Relaxed surfaces of NdCaNiTaO6 (P-1)

Miller indices refer to the conventional cell with roughly a = 5.5 Å, b = 5.6 Å, c = 7.8 Å, alpha = 90.0°, beta = 90.4°, gamma = 90.0°. A slab's termination, or an adsorbate's site, needn't be the most stable one. Unless it was free, the lattice is the bulk crystal's, which may come from another functional.

A (11-2) slab (16 Ca, 16 Nd, 16 Ni, 96 O and 16 Ta atoms), relaxed in r2SCAN+U:
160
Lattice="11.0677 0 0 -0.3618 15.6955 0 0 0 27.1868" pbc="T T F"
O 0.072 5.366 7.97
O -0.109 13.213 7.971
O 5.58 6.451 8.1
O 5.399 14.299 8.1
O 8.466 5.939 8.393
O 8.285 13.787 8.393
O 3.005 5.798 8.499
O 2.824 13.646 8.499
O 6.592 3.822 8.991
O 6.412 11.67 8.991
Ca 9.614 4.187 9.193
Ta 6.779 5.749 9.242
Ta 1.291 5.824 9.232
Ca 9.432 12.035 9.193
Ta 6.598 13.597 9.242
Ta 1.11 13.672 9.232
O 0.858 7.804 9.386
O 0.677 15.651 9.386
Nd 9.511 7.558 9.528
Nd 9.33 15.406 9.528
Nd 4.077 3.987 9.645
Ca 4.139 7.419 9.602
Nd 3.896 11.835 9.645
Ca 3.957 15.267 9.602
Ni 1.521 1.841 9.73
Ni 7.089 2.015 9.738
O 1.673 3.813 9.693
Ni 1.34 9.689 9.73
Ni 6.908 9.863 9.738
O 1.492 11.661 9.693
O 7.235 0.021 9.913
O 7.055 7.869 9.913
O 9.014 2.13 10.209
O 8.833 9.977 10.209
O 3.382 1.64 10.266
O 3.201 9.488 10.265
O 10.767 5.568 10.614
O 10.586 13.416 10.615
O 5.249 5.69 10.665
O 5.068 13.537 10.665
O 5.775 2.393 11.092
O 7.916 5.534 11.078
O 2.352 6.1 11.136
O 5.595 10.24 11.092
O 7.735 13.382 11.078
O 2.171 13.948 11.136
O 0.421 2.02 11.301
O 0.24 9.868 11.301
O 9.51 7.775 11.817
O 9.329 15.622 11.817
Ta 4.199 1.858 12.137
Ta 9.7 1.88 12.142
O 3.563 3.771 12.11
Nd 1.182 4.188 12.075
Ca 1.072 7.766 12.092
Ta 4.018 9.706 12.137
Ta 9.519 9.728 12.142
O 3.382 11.618 12.11
Nd 1.001 12.036 12.075
Ca 0.891 15.614 12.092
Nd 6.872 7.383 12.219
O 4.508 7.818 12.231
Nd 6.691 15.231 12.219
O 4.327 15.666 12.232
Ni 4.023 5.816 12.313
Ni 9.559 5.784 12.287
Ni 9.378 13.632 12.287
Ni 3.842 13.664 12.313
Ca 7.014 3.805 12.422
Ca 6.833 11.653 12.422
O 9.657 3.779 12.63
O 9.476 11.626 12.63
O 7.965 1.665 13.028
O 7.785 9.513 13.028
O 2.635 1.41 13.259
O 2.454 9.258 13.259
O 5.727 5.422 13.425
O 0.249 6.071 13.384
O 5.546 13.269 13.425
O 0.068 13.919 13.384
O 10.699 1.56 13.803
O 5.221 2.21 13.762
O 10.518 9.408 13.803
O 5.04 10.058 13.762
O 8.312 6.222 13.927
O 8.131 14.069 13.928
O 2.982 5.966 14.159
O 2.801 13.814 14.159
O 1.29 3.853 14.557
O 1.11 11.701 14.556
Ca 3.934 3.827 14.765
Ca 3.753 11.674 14.765
Ni 1.388 1.847 14.9
Ni 6.924 1.816 14.874
Ni 1.207 9.695 14.899
Ni 6.744 9.663 14.874
Nd 4.075 0.249 14.968
Ta 1.247 5.751 15.045
Ta 6.749 5.773 15.05
O 6.258 7.662 14.955
Nd 3.894 8.097 14.968
Ta 1.066 13.599 15.045
O 6.077 15.509 14.955
Nd 9.765 3.444 15.112
O 7.385 3.861 15.077
Ca 9.694 7.713 15.095
Nd 9.584 11.291 15.112
O 7.204 11.709 15.077
Ta 6.568 13.621 15.05
Ca 9.513 15.561 15.095
O 1.257 7.705 15.37
O 1.076 15.553 15.37
O 10.527 5.612 15.886
O 10.346 13.459 15.886
O 8.595 1.532 16.051
O 3.031 2.098 16.109
O 5.172 5.239 16.094
O 8.414 9.379 16.051
O 2.85 9.946 16.109
O 4.991 13.087 16.095
O 5.698 1.942 16.522
O 5.517 9.79 16.521
O 0.181 2.064 16.572
O 0 9.912 16.572
O 7.565 5.992 16.921
O 7.384 13.84 16.921
O 1.933 5.502 16.978
O 1.752 13.35 16.978
O 3.712 7.61 17.274
O 3.53 15.458 17.274
Ni 3.859 5.616 17.449
Ni 3.678 13.464 17.449
Nd 6.87 3.645 17.542
O 9.275 3.819 17.494
Ni 9.426 5.79 17.457
Nd 6.69 11.493 17.542
O 9.094 11.667 17.494
Ni 9.245 13.638 17.457
Ca 6.809 0.213 17.585
Ca 6.628 8.06 17.585
Nd 1.436 0.073 17.659
Nd 1.255 7.921 17.658
O 9.909 7.676 17.801
O 9.728 15.524 17.801
Ta 4.169 1.882 17.945
Ta 3.988 9.73 17.945
Ta 9.657 1.808 17.955
Ca 1.334 3.444 17.994
Ta 9.476 9.656 17.955
Ca 1.154 11.292 17.994
O 4.355 3.809 18.196
O 4.173 11.657 18.196
O 7.942 1.833 18.688
O 7.761 9.681 18.688
O 2.481 1.693 18.793
O 2.301 9.54 18.793
O 5.367 1.18 19.087
O 5.187 9.028 19.087
O 10.875 2.266 19.216
O 10.694 10.114 19.216

A (011) slab (20 Ca, 20 Nd, 20 Ni, 120 O and 20 Ta atoms), relaxed in r2SCAN+U with the first 76 atoms held:
200
Lattice="10.9502 0 0 -5.4066 9.6654 0 0 0 38.3755" pbc="T T F"
O -3.86 9.263 15.293
O 1.615 9.263 15.293
Nd 0.065 1.671 15.501
Nd 5.54 1.671 15.501
O 0.559 6.635 15.619
O 6.034 6.635 15.619
O 1.121 3.817 15.692
O 6.596 3.817 15.692
O -1.64 4.734 15.655
O 3.835 4.734 15.655
O 3.231 2.003 15.899
O 8.706 2.003 15.899
Ca -2.635 6.857 15.978
Ca 2.84 6.857 15.978
O -1.005 8.951 16.167
O 4.47 8.951 16.167
Ni 2.721 0.256 16.902
Ni 8.196 0.256 16.902
Ni 0.017 5.088 16.902
Ni 5.492 5.088 16.902
O 1.04 1.226 17.638
O 6.515 1.226 17.638
Ca 2.669 3.319 17.826
Ca 8.145 3.319 17.826
O -3.196 8.173 17.906
O 2.279 8.173 17.906
O 1.675 5.443 18.15
O 7.15 5.443 18.15
O -1.086 6.359 18.113
O 4.389 6.359 18.113
O -0.524 3.542 18.185
O 4.951 3.542 18.185
Nd -0.031 8.505 18.303
Nd 5.445 8.505 18.303
O 3.895 0.914 18.512
O 9.37 0.914 18.512
Ta -0.008 1.909 19.188
Ta 5.467 1.909 19.188
Ta -2.712 6.742 19.188
Ta 2.763 6.742 19.188
O 1.564 2.904 19.864
O 7.039 2.904 19.864
Nd 0.082 4.978 20.072
Nd 5.557 4.978 20.072
O 0.507 0.276 20.19
O 5.983 0.276 20.19
O -1.623 8.041 20.226
O 3.852 8.041 20.226
O 1.138 7.124 20.263
O 6.613 7.124 20.263
Ca 2.789 0.499 20.549
Ca 8.264 0.499 20.549
O -2.227 5.31 20.47
O 3.248 5.31 20.47
O -1.056 2.592 20.738
O 4.419 2.592 20.738
Ni 2.738 3.563 21.473
Ni 8.213 3.563 21.473
Ni 0.035 8.395 21.473
Ni 5.51 8.395 21.473
O 1.057 4.533 22.209
O 6.532 4.533 22.209
Ca -2.789 6.626 22.397
Ca 2.687 6.626 22.397
O 2.228 1.815 22.477
O 7.703 1.815 22.477
O 4.338 0.001 22.684
O 9.813 0.001 22.684
O -3.783 8.75 22.721
O 1.692 8.75 22.721
O -0.507 6.849 22.756
O 4.968 6.849 22.756
Nd -0.082 2.147 22.874
Nd 5.393 2.147 22.874
O -1.563 4.221 23.083
O 3.912 4.221 23.083
Ni -0.054 8.21 8.199
Ni 2.448 3.28 8.336
O 1.211 4.661 8.467
O 1.922 1.539 8.586
O 6.504 4.22 8.613
O 4.373 0.016 8.72
O 7.811 1.464 8.749
Ca -2.864 6.039 8.767
Ca 2.761 6.38 9.048
O 1.64 8.37 8.996
O 4.942 6.538 9.116
O -0.658 6.681 9.072
O -3.528 8.295 9.055
O 4.486 9.388 9.112
Nd -0.36 1.896 9.219
Nd 5.64 1.973 9.254
O 3.867 3.909 9.362
O -1.51 4.038 9.365
Ta 2.671 0.131 9.839
Ta 8.213 0.047 9.943
Ta 0.019 5.002 10.041
Ta 5.496 4.961 10.019
O 7.044 5.907 10.776
O 1.495 6.04 10.849
Nd 5.625 8.041 10.802
O 0.571 3.342 10.938
O 1.08 0.551 10.97
O 3.813 1.408 10.965
O 6.564 0.508 11.072
O 9.23 1.423 11.12
O 5.968 3.306 11.138
Nd 0.054 8.082 11.162
O 3.265 8.289 11.289
O -2.202 8.454 11.304
Ca 8.261 3.566 11.415
Ca 2.879 3.477 11.511
O 4.354 5.546 11.618
O -1.053 5.649 11.598
Ni -0.004 1.776 12.306
Ni 5.449 1.754 12.326
Ni -2.721 6.644 12.323
Ni 2.78 6.608 12.375
O 6.556 7.602 13.044
O 1.135 7.589 13.129
Ca 2.63 0.033 13.177
Ca 8.158 0.028 13.195
O 7.742 4.877 13.346
O 2.242 4.864 13.365
O 1.658 2.154 13.538
O -1.106 3.053 13.524
O 4.934 0.199 13.572
O 10.425 0.249 13.609
O 7.124 2.131 13.59
O 4.358 3.029 13.55
Nd -0.06 5.197 13.734
Nd 5.424 5.195 13.693
O -1.508 7.274 13.909
O 3.953 7.268 13.954
Ta 2.744 3.444 14.633
Ta 8.215 3.431 14.614
Ta 0.05 8.271 14.647
Ta 5.527 8.263 14.605
Ta 8.19 0.375 23.742
Ta 5.477 5.212 23.728
Ta 2.718 0.387 23.761
Ta 0 5.22 23.77
O 1.574 6.215 24.422
O 7.034 6.21 24.467
Nd 5.587 8.286 24.641
Nd 0.103 8.289 24.681
O 6.576 0.789 24.826
O 3.81 1.687 24.786
O 9.275 1.664 24.838
O 0.509 3.569 24.767
O 5.999 3.619 24.804
O 1.089 0.765 24.851
O -2.215 8.607 25.03
O 3.284 8.62 25.01
Ca 2.775 3.79 25.18
Ca 8.303 3.786 25.198
O 4.392 5.895 25.247
O -1.029 5.882 25.331
Ni 5.484 2.065 26.05
Ni 2.747 6.875 26
Ni -0.013 2.043 26.069
Ni -2.702 6.839 26.052
O -4.37 7.834 26.778
O 1.173 7.937 26.757
Ca 8.054 0.342 26.863
Ca 2.673 0.251 26.96
O 7.729 5.029 27.072
O 2.263 5.195 27.087
O 4.966 0.512 27.238
Nd 5.474 5.401 27.212
O 1.704 2.396 27.256
O 4.37 3.31 27.304
O 10.362 0.476 27.438
O 7.121 2.411 27.411
O -1.096 3.268 27.406
O 4.032 7.443 27.526
Nd -0.097 5.442 27.571
O -1.518 7.576 27.599
Ta 5.508 8.481 28.334
Ta 2.721 3.771 28.434
Ta 0.03 8.522 28.357
Ta 8.263 3.688 28.537
O -3.913 9.445 29.01
O 1.66 9.574 29.013
Nd 5.294 1.845 29.121
Nd 0.344 1.922 29.156
O 1.041 4.096 29.264
O -1.895 5.19 29.321
O 6.185 6.802 29.304
O 0.583 6.945 29.259
Ca 2.765 7.103 29.325
O 3.886 5.114 29.382
O 3.122 2.354 29.628
Ca -2.559 7.443 29.607
O 6.561 3.802 29.656
O 9.012 2.28 29.791
O -0.977 9.263 29.762
O 4.315 8.822 29.908
Ni 8.487 0.539 30.037
Ni 5.581 5.274 30.176

A (112) slab (24 Ca, 24 Nd, 24 Ni, 144 O and 24 Ta atoms), relaxed in r2SCAN+U with the first 92 atoms held:
240
Lattice="11.1424 0 0 0.3063 15.6967 0 0 0 32.4482" pbc="T T F"
O 2.529 2.549 13.139
O 6.021 5.923 13.13
O 2.683 10.397 13.139
O 6.174 13.771 13.13
O 8.26 2.815 13.292
O 8.413 10.663 13.292
O 3.216 5.795 13.624
O 3.369 13.644 13.624
O 11.003 2.013 13.824
O 5.454 2.687 13.786
O 8.946 6.061 13.777
O 11.156 9.861 13.824
O 5.608 10.536 13.786
O 9.099 13.91 13.777
O 7.029 0.457 14.308
O 7.182 8.305 14.308
Ca 9.655 0.264 14.678
Nd 9.807 4.067 14.717
Ca 9.808 8.112 14.678
Nd 9.961 11.916 14.717
Ta 1.529 2.375 14.841
Ta 7.1 2.375 14.841
O 1.052 4.302 14.783
Ni 1.605 6.299 14.841
Ni 7.176 6.299 14.841
Ta 1.682 10.223 14.841
Ta 7.253 10.223 14.841
O 1.205 12.15 14.783
Ni 1.758 14.147 14.841
Ni 7.33 14.147 14.841
O 2.006 0.448 14.899
O 2.159 8.296 14.899
Nd 4.392 0.682 14.965
Ca 4.545 4.486 15.004
Nd 4.546 8.531 14.965
Ca 4.698 12.334 15.004
O 7.171 4.293 15.374
O 7.324 12.141 15.374
O 8.745 2.062 15.896
O 3.197 2.737 15.858
O 5.407 6.536 15.905
O 8.898 9.911 15.896
O 3.35 10.585 15.858
O 5.56 14.385 15.905
O 11.137 6.802 16.058
O 11.29 14.651 16.058
O 5.94 1.935 16.39
O 6.093 9.783 16.39
O 0.528 2.201 16.543
O 0.681 10.049 16.543
O 2.738 6 16.59
O 8.332 6.675 16.552
O 2.891 13.849 16.59
O 8.485 14.523 16.552
O 9.906 4.444 17.074
O 10.059 12.293 17.074
Ca 1.39 4.252 17.445
Ca 1.543 12.1 17.445
Nd 1.389 0.207 17.483
O 3.776 0.441 17.549
Nd 1.542 8.055 17.483
O 3.929 8.29 17.549
Ni 4.329 2.438 17.607
Ni 9.901 2.438 17.607
Ta 4.406 6.362 17.607
Ta 9.977 6.362 17.607
Ni 4.483 10.287 17.607
Ni 10.054 10.287 17.607
Ta 4.559 14.211 17.607
Ta 10.13 14.211 17.607
O 4.883 4.435 17.666
Nd 7.27 4.67 17.732
O 5.036 12.284 17.666
Nd 7.423 12.518 17.732
Ca 7.269 0.625 17.77
Ca 7.422 8.473 17.77
O 9.895 0.432 18.14
O 10.048 8.28 18.14
O 6.074 6.725 18.625
O 6.227 14.573 18.625
O 8.131 2.676 18.672
O 0.48 6.05 18.663
O 8.284 10.524 18.672
O 0.633 13.898 18.663
O 2.718 2.942 18.825
O 2.872 10.79 18.825
O 8.817 5.922 19.156
O 8.971 13.771 19.156
O 11.056 2.814 19.318
O 3.405 6.188 19.309
O 11.209 10.663 19.318
O 3.558 14.037 19.309
O 2.799 2.535 7.806
O 2.952 10.384 7.806
O 5.53 1.914 8.255
O 10.93 2.47 8.318
O 5.684 9.763 8.255
O 11.083 10.318 8.318
O 3.454 6.019 8.355
O 3.608 13.867 8.355
Ca 3.924 0.248 8.857
Ca 4.078 8.097 8.858
O 1.329 0.288 8.955
Nd 4.136 4.047 9.008
O 1.482 8.137 8.955
Nd 4.289 11.896 9.008
Ta 1.536 2.214 9.097
Ta 1.69 10.063 9.097
O 6.641 4.189 9.329
O 6.794 12.038 9.329
O 7.581 0.286 9.376
Ta 6.908 2.188 9.442
Ni 1.769 6.215 9.356
O 7.734 8.134 9.376
Ta 7.061 10.036 9.441
Ni 1.923 14.063 9.356
Nd 10.021 0.65 9.519
Nd 10.174 8.499 9.519
Ni 7.07 6.126 9.561
Ni 7.223 13.974 9.561
Ca 10.289 4.118 9.695
Ca 10.442 11.966 9.695
O 1.567 4.189 9.757
O 1.721 12.038 9.757
O 8.725 2.587 10.192
O 8.879 10.435 10.192
O 10.837 6.327 10.271
O 10.99 14.176 10.271
O 3.076 1.911 10.417
O 3.229 9.759 10.417
O 5.498 6.779 10.503
O 5.651 14.627 10.503
O 0.27 1.95 10.902
O 0.424 9.799 10.902
O 6.057 2.033 11.08
O 8.23 5.853 11.103
O 2.664 6.521 11.113
O 6.21 9.881 11.08
O 8.383 13.701 11.103
O 2.817 14.37 11.113
O 4.323 4.342 11.479
O 4.477 12.191 11.479
Nd 6.936 0.015 12.018
O 9.333 0.312 11.988
Ni 4.243 2.313 12.044
Ca 6.872 4.127 11.972
Nd 7.09 7.863 12.018
O 9.487 8.161 11.988
Ni 4.397 10.162 12.044
Ca 7.025 11.975 11.972
Ca 1.676 0.607 12.091
Ni 9.865 2.311 12.112
O 10.416 4.309 12.141
Nd 1.691 4.471 12.133
Ta 9.99 6.241 12.067
Ta 4.333 6.253 12.065
Ca 1.829 8.456 12.091
Ni 10.018 10.16 12.112
O 10.569 12.157 12.141
Nd 1.844 12.319 12.133
Ta 4.487 14.102 12.065
Ta 10.143 14.089 12.067
O 4.307 0.308 12.62
O 4.461 8.156 12.62
O 0.471 6.607 13.045
O 0.625 14.455 13.045
O 5.463 2.13 19.403
O 5.616 9.979 19.403
O 1.474 0.581 19.828
O 1.627 8.43 19.828
Nd 4.244 4.266 20.315
O 6.662 4.428 20.307
Ni 7.212 6.426 20.336
Nd 4.397 12.115 20.315
O 6.815 12.277 20.307
Ni 7.365 14.274 20.336
Ca 4.105 0.281 20.358
Nd 9.987 0.874 20.43
Ta 1.601 2.484 20.383
Ta 7.087 2.496 20.381
Ni 1.691 6.424 20.404
Ca 4.259 8.13 20.358
Nd 10.14 8.722 20.43
Ta 1.754 10.332 20.383
Ta 7.241 10.345 20.381
Ni 1.844 14.272 20.404
O 7.59 0.577 20.46
Ca 10.205 4.61 20.476
O 7.743 8.425 20.46
Ca 10.358 12.458 20.476
O 1.611 4.395 20.97
O 1.764 12.243 20.97
O 3.271 2.216 21.336
O 8.847 2.885 21.345
O 3.424 10.064 21.336
O 9 10.733 21.345
O 11.02 6.704 21.368
O 11.173 14.553 21.368
O 5.664 6.787 21.546
O 5.817 14.635 21.546
O 0.437 1.958 21.945
O 0.59 9.807 21.945
O 2.858 6.826 22.031
O 3.012 14.675 22.031
O 6.24 2.41 22.177
O 6.393 10.258 22.177
O 8.352 6.15 22.256
O 8.505 13.999 22.256
O 4.367 4.548 22.691
O 4.52 12.396 22.691
Ca 6.788 4.619 22.754
Ca 6.942 12.468 22.754
Nd 6.903 0.239 22.929
Ni 10.007 2.611 22.887
Nd 7.056 8.087 22.929
Ni 10.161 10.46 22.887
Ta 10.169 6.55 23.007
Ta 10.323 14.398 23.007
O 9.343 0.603 23.073
Ni 4.165 2.522 23.092
O 10.436 4.548 23.119
O 9.496 8.451 23.073
Ni 4.318 10.371 23.092
O 10.589 12.396 23.119
Nd 1.799 4.69 23.44
Ta 4.398 6.523 23.351
Nd 1.952 12.538 23.44
Ta 4.551 14.371 23.351
O 4.452 0.6 23.493
O 4.605 8.449 23.493
Ca 1.857 0.641 23.591
Ca 2.01 8.489 23.591
O 2.48 2.719 24.093
O 6.147 6.268 24.13
O 2.633 10.567 24.093
O 6.3 14.116 24.13
O 0.404 6.823 24.193
O 0.557 14.671 24.193
O 3.136 6.202 24.642
O 3.289 14.05 24.642

A (112) slab (24 Ca, 24 Nd, 24 Ni, 144 O and 24 Ta atoms), relaxed in r2SCAN+U with the first 92 atoms held:
240
Lattice="11.1424 0 0 0.3063 15.6967 0 0 0 32.7543" pbc="T T F"
O 8.071 2.422 13.292
O 0.42 5.796 13.283
O 8.224 10.27 13.292
O 0.573 13.644 13.283
O 2.658 2.688 13.445
O 2.811 10.536 13.445
O 8.757 5.668 13.777
O 8.911 13.517 13.777
O 10.996 2.56 13.939
O 3.345 5.934 13.93
O 11.149 10.409 13.939
O 3.498 13.783 13.93
O 5.402 1.886 13.977
O 5.555 9.734 13.977
O 1.428 0.33 14.461
O 1.581 8.178 14.461
Ca 4.054 0.137 14.832
Ca 4.207 7.985 14.832
Nd 4.206 3.94 14.87
O 6.593 4.175 14.936
Nd 4.359 11.789 14.87
O 6.746 12.023 14.936
Ta 1.499 2.248 14.994
Ta 7.07 2.248 14.994
Ni 1.575 6.172 14.994
Ni 7.146 6.172 14.994
Ta 1.652 10.096 14.994
Ta 7.223 10.096 14.994
Ni 1.728 14.02 14.994
Ni 7.3 14.02 14.994
O 7.547 0.321 15.052
Nd 9.933 0.555 15.118
O 7.7 8.169 15.052
Nd 10.087 8.404 15.118
Ca 10.086 4.359 15.157
Ca 10.239 12.207 15.157
O 1.57 4.166 15.527
O 1.723 12.014 15.527
O 3.144 1.935 16.049
O 8.738 2.61 16.011
O 3.297 9.784 16.049
O 8.891 10.458 16.011
O 10.948 6.41 16.058
O 11.101 14.258 16.058
O 5.535 6.675 16.212
O 5.689 14.524 16.212
O 0.339 1.808 16.543
O 0.492 9.656 16.543
O 6.069 2.074 16.696
O 8.279 5.873 16.743
O 2.73 6.548 16.705
O 6.222 9.922 16.696
O 8.432 13.722 16.743
O 2.884 14.396 16.705
O 4.305 4.317 17.227
O 4.458 12.166 17.227
Nd 6.93 0.08 17.636
Ca 6.931 4.125 17.598
Nd 7.083 7.928 17.636
Ca 7.084 11.973 17.598
O 9.317 0.314 17.702
O 9.47 8.163 17.702
Ni 4.299 2.311 17.76
Ni 9.87 2.311 17.76
O 10.424 4.308 17.819
Ta 4.376 6.235 17.76
Ta 9.947 6.235 17.76
Ni 4.452 10.16 17.76
Ni 10.024 10.16 17.76
O 10.577 12.157 17.819
Ta 4.529 14.084 17.76
Ta 10.1 14.084 17.76
Ca 1.667 0.498 17.923
Nd 1.668 4.543 17.885
Ca 1.82 8.346 17.923
Nd 1.821 12.391 17.885
O 4.294 0.305 18.293
O 4.447 8.153 18.293
O 2.529 2.549 18.825
O 6.021 5.923 18.816
O 0.473 6.598 18.778
O 2.683 10.397 18.825
O 6.174 13.771 18.816
O 0.626 14.446 18.778
O 8.26 2.815 18.978
O 8.413 10.663 18.978
O 3.216 5.795 19.309
O 3.369 13.644 19.309
O 5.454 2.687 19.471
O 8.946 6.061 19.462
O 5.608 10.536 19.471
O 9.099 13.91 19.462
O 2.723 1.802 7.942
O 2.876 9.651 7.942
O 8.285 2.773 8.019
O 8.438 10.622 8.018
O 10.892 1.76 8.53
O 5.355 2.48 8.457
O 11.045 9.609 8.53
O 5.509 10.329 8.457
O 7.073 0.229 9.044
O 7.226 8.078 9.044
Ta 1.491 2.071 9.229
Ta 7.029 2.206 9.24
Ta 1.644 9.919 9.229
Ta 7.182 10.055 9.24
O 1.098 4.073 9.334
O 1.251 11.921 9.334
Nd 9.858 3.654 9.423
Nd 10.011 11.503 9.423
Ca 9.531 0.25 9.512
Nd 4.251 0.661 9.489
Ca 9.684 8.098 9.512
Nd 4.404 8.509 9.489
O 1.895 0.061 9.719
Ni 1.503 5.99 9.708
Ni 6.968 6.242 9.747
O 2.048 7.909 9.719
Ni 1.656 13.838 9.708
Ni 7.121 14.09 9.747
Ca 4.51 4.042 9.851
Ca 4.663 11.89 9.851
O 7.011 4.231 9.95
O 7.163 12.079 9.951
O 5.107 6.313 10.326
O 5.26 14.162 10.326
O 8.616 1.972 10.597
O 3.037 2.44 10.576
O 10.965 6.486 10.572
O 8.769 9.82 10.597
O 3.19 10.288 10.576
O 11.118 14.335 10.572
O 5.816 1.824 10.985
O 5.969 9.673 10.985
O 0.364 1.976 11.123
O 0.517 9.825 11.123
O 2.648 5.665 11.247
O 8.282 6.475 11.161
O 2.801 13.514 11.247
O 8.435 14.324 11.161
O 9.816 4.206 11.729
O 9.969 12.054 11.729
Ca 1.334 3.884 12.01
Ca 1.487 11.732 12.01
Nd 1.292 0.089 12.059
Nd 1.445 7.937 12.059
O 3.707 0.194 12.217
Ni 4.254 2.184 12.245
Ta 4.313 6.144 12.224
O 3.86 8.042 12.217
Ni 4.407 10.032 12.245
Ta 4.466 13.993 12.224
Ca 7.147 0.491 12.278
Ni 9.826 2.206 12.254
O 4.824 4.209 12.273
Nd 7.215 4.35 12.298
Ta 9.93 6.096 12.279
Ca 7.3 8.339 12.278
Ni 9.979 10.054 12.254
O 4.977 12.058 12.273
Nd 7.368 12.198 12.298
Ta 10.083 13.944 12.279
O 9.864 0.179 12.734
O 10.017 8.027 12.734
O 6.032 6.475 13.129
O 6.185 14.323 13.129
O 10.985 2.009 19.626
O 11.138 9.857 19.625
O 7 0.456 20.02
O 7.153 8.305 20.02
Ca 9.717 0.144 20.476
O 2.014 0.441 20.537
Ta 1.562 2.339 20.53
Ta 7.087 2.387 20.476
Nd 9.802 4.134 20.456
O 1.051 4.274 20.481
Ni 1.62 6.3 20.509
Ni 7.191 6.278 20.5
Ca 9.87 7.993 20.476
O 2.167 8.29 20.537
Ta 1.715 10.187 20.53
Ta 7.241 10.236 20.476
Nd 9.955 11.982 20.456
O 1.204 12.122 20.481
Ni 1.773 14.148 20.509
Ni 7.344 14.126 20.5
Nd 4.429 0.546 20.695
Ca 4.54 4.6 20.744
Nd 4.582 8.394 20.695
Ca 4.693 12.448 20.744
O 7.201 4.277 21.025
O 7.354 12.126 21.025
O 3.226 2.818 21.507
O 3.38 10.666 21.508
O 8.735 2.008 21.593
O 5.51 6.507 21.632
O 8.888 9.856 21.593
O 5.663 14.355 21.632
O 11.201 6.659 21.769
O 11.354 14.507 21.769
O 6.052 1.997 22.182
O 2.838 6.043 22.178
O 8.401 6.511 22.158
O 6.205 9.845 22.182
O 2.991 13.892 22.178
O 8.554 14.36 22.157
O 0.768 2.17 22.428
O 0.921 10.018 22.428
O 10.007 4.252 22.804
O 10.16 12.101 22.804
Ca 1.365 4.441 22.903
Ca 1.518 12.29 22.903
O 3.827 0.574 23.035
Ni 10.049 2.242 23.007
Ni 4.371 2.493 23.046
O 3.98 8.422 23.035
Ni 10.202 10.09 23.007
Ni 4.525 10.342 23.046
Ca 7.333 0.385 23.242
Ca 7.486 8.234 23.242
Nd 7.159 4.829 23.331
Nd 1.624 7.823 23.265
Nd 7.312 12.677 23.331
Nd 1.777 15.671 23.265
O 4.776 4.41 23.42
O 4.929 12.259 23.42
Ta 9.988 6.277 23.515
Ta 4.384 6.413 23.525
Ta 10.141 14.125 23.515
Ta 4.537 14.261 23.525
O 9.791 0.406 23.71
O 9.944 8.254 23.71
O 6.125 6.723 24.224
O 6.278 14.571 24.224
O 0.519 6.003 24.298
O 0.672 13.851 24.298
O 8.732 5.709 24.736
O 8.885 13.558 24.736
O 3.151 6.681 24.813
O 3.305 14.53 24.813
